Relaxed structures: P-3m1 HfSe2(0001) on P-3m1 ZrSe2(0001)

1 cell of HfSe2(0001) on 1 of ZrSe2(0001), with [1-210] along [11-20]; the film is strained by +1.1% and +1.1% in the plane and −0.9% along its normal. The learned potential PET-MAD placed the film on the substrate, for up to three pairs of terminations. DFT then relaxed up to 6 Å on each side of the interface, with the rest of the substrate held and the rest of the film rigid, and the same atoms of each slab alone.

The interface (4 Hf, 16 Se and 4 Zr atoms), relaxed in r2SCAN+rVV10:
24
Lattice="3.7959 0 0 -1.898 3.2873 0 0 0 60.48" pbc="T T F"
Se 1.899 1.095 7.155
Zr 1.893 3.279 8.717
Se -0.002 2.193 10.274
Se 1.898 1.096 13.293
Zr 0 0 14.861
Se 0 2.192 16.428
Se 1.898 1.096 19.485
Zr 0 0 21.053
Se 0 2.192 22.621
Se 1.886 1.109 25.627
Zr 3.784 0.014 27.191
Se -0.013 2.206 28.755
Se 1.872 1.119 31.796
Hf 3.769 0.023 33.336
Se -0.027 2.216 34.876
Se 1.87 1.131 37.964
Hf 3.768 0.036 39.5
Se -0.027 2.227 41.035
Se 1.87 1.131 44.099
Hf 3.768 0.036 45.635
Se -0.027 2.227 47.171
Se 1.868 1.13 50.269
Hf 3.772 0.027 51.803
Se -0.027 2.226 53.338

The strained slab of P-3m1 HfSe2(0001) alone (4 Hf and 8 Se atoms), relaxed in r2SCAN+rVV10:
12
Lattice="3.7959 0 0 -1.898 3.2873 0 0 0 34.56" pbc="T T F"
Se 1.868 1.135 6.496
Hf 3.766 0.038 8.037
Se -0.03 2.231 9.578
Se 1.869 1.136 12.676
Hf 3.767 0.04 14.212
Se -0.028 2.232 15.748
Se 1.869 1.136 18.811
Hf 3.767 0.04 20.347
Se -0.028 2.232 21.883
Se 1.867 1.134 24.982
Hf 3.771 0.032 26.515
Se -0.028 2.231 28.05
